Relaxed surfaces of NaBrAs4S6 (C2/m)

Miller indices refer to the conventional cell with roughly a = 6.0 Å, b = 10.3 Å, c = 9.8 Å, beta = 99.3°. A slab's termination, or an adsorbate's site, needn't be the most stable one. Unless it was free, the lattice is the bulk crystal's, which may come from another functional.

A (001) slab (16 As, 4 Br, 4 Na and 24 S atoms), relaxed in r2SCAN+rVV10 with the first 26 atoms held:
48
Lattice="6.1178 0 0 0 10.4724 0 0 0 32.9704" pbc="T T F"
Na 0 0 11.948
Na 3.059 5.236 11.948
S 5.076 2.138 13.567
S 2.017 3.098 13.567
S 2.017 7.374 13.567
S 5.076 8.334 13.567
S 2.508 0 13.86
S 5.567 5.236 13.86
As 3.328 1.806 14.926
As 0.269 3.43 14.926
As 0.269 7.042 14.926
As 3.328 8.666 14.926
Br 5.36 0 16.485
Br 2.301 5.236 16.485
As 1.275 1.806 18.044
As 4.334 3.43 18.044
As 4.334 7.042 18.044
As 1.275 8.666 18.044
S 2.095 0 19.11
S 5.154 5.236 19.11
S 5.644 2.138 19.403
S 2.586 3.098 19.403
S 2.586 7.374 19.403
S 5.644 8.334 19.403
Na 4.603 0 21.023
Na 1.544 5.236 21.023
Br 1.228 0 7.129
As 2.773 1.774 8.669
As 2.773 8.698 8.669
As 5.91 3.442 8.955
As 5.91 7.031 8.955
S 3.732 0 9.689
S 0.638 5.236 10.068
S 1.076 2.022 10.157
S 4.066 3.169 10.166
S 4.066 7.303 10.166
S 1.076 8.45 10.157
S 3.595 2.067 22.805
S 0.469 3.214 22.813
S 0.469 7.258 22.813
S 3.595 8.406 22.805
S 0.906 0 22.902
S 3.93 5.236 23.281
As 1.752 1.794 24.016
As 1.752 8.678 24.016
As 4.889 3.462 24.301
As 4.889 7.01 24.301
Br 0.316 5.236 25.841

A (001) slab (24 As, 6 Br, 6 Na and 36 S atoms), relaxed in r2SCAN+rVV10 with the first 26 atoms held:
72
Lattice="6.1178 0 0 0 10.4724 0 0 0 42.0456" pbc="T T F"
Br 5.36 0 16.485
Br 2.301 5.236 16.485
As 1.275 1.806 18.044
As 4.334 3.43 18.044
As 4.334 7.042 18.044
As 1.275 8.666 18.044
S 2.095 0 19.11
S 5.154 5.236 19.11
S 5.644 2.138 19.403
S 2.586 3.098 19.403
S 2.586 7.374 19.403
S 5.644 8.334 19.403
Na 4.603 0 21.023
Na 1.544 5.236 21.023
S 3.561 2.138 22.643
S 0.502 3.098 22.643
S 0.502 7.374 22.643
S 3.561 8.334 22.643
S 0.993 0 22.935
S 4.052 5.236 22.935
As 1.813 1.806 24.002
As 4.872 3.43 24.002
As 4.872 7.042 24.002
As 1.813 8.666 24.002
Br 3.845 0 25.56
Br 0.787 5.236 25.56
Br 1.487 0 6.841
As 2.984 1.787 8.392
As 2.984 8.685 8.392
As 0.084 3.509 8.87
As 0.084 6.963 8.87
S 4.01 0 9.309
S 1.326 1.955 9.939
S 1.326 8.517 9.939
S 4.3 3.111 9.953
S 4.3 7.362 9.953
S 0.769 5.236 10.196
Na 5.984 0 11.62
Na 3.634 5.236 11.776
S 2.131 3.214 13.334
S 2.131 7.259 13.334
S 2.645 0 13.446
S 5.221 2.154 13.366
S 5.221 8.318 13.366
S 5.552 5.236 13.989
As 3.395 1.796 14.628
As 3.395 8.677 14.628
As 0.434 3.382 14.813
As 0.434 7.09 14.813
As 5.713 1.854 27.233
As 5.713 8.618 27.233
As 2.752 3.44 27.417
As 2.752 7.032 27.417
S 0.595 0 28.056
S 3.502 5.236 28.599
S 4.016 2.022 28.712
S 0.926 3.082 28.68
S 0.926 7.391 28.68
S 4.016 8.45 28.712
Na 2.513 0 30.269
Na 0.163 5.236 30.426
S 5.378 0 31.849
S 1.847 2.126 32.093
S 4.821 3.281 32.106
S 4.821 7.191 32.106
S 1.847 8.347 32.093
S 2.137 5.236 32.737
As 6.063 1.727 33.176
As 6.063 8.746 33.176
As 3.163 3.449 33.654
As 3.163 7.023 33.654
Br 4.66 5.236 35.205
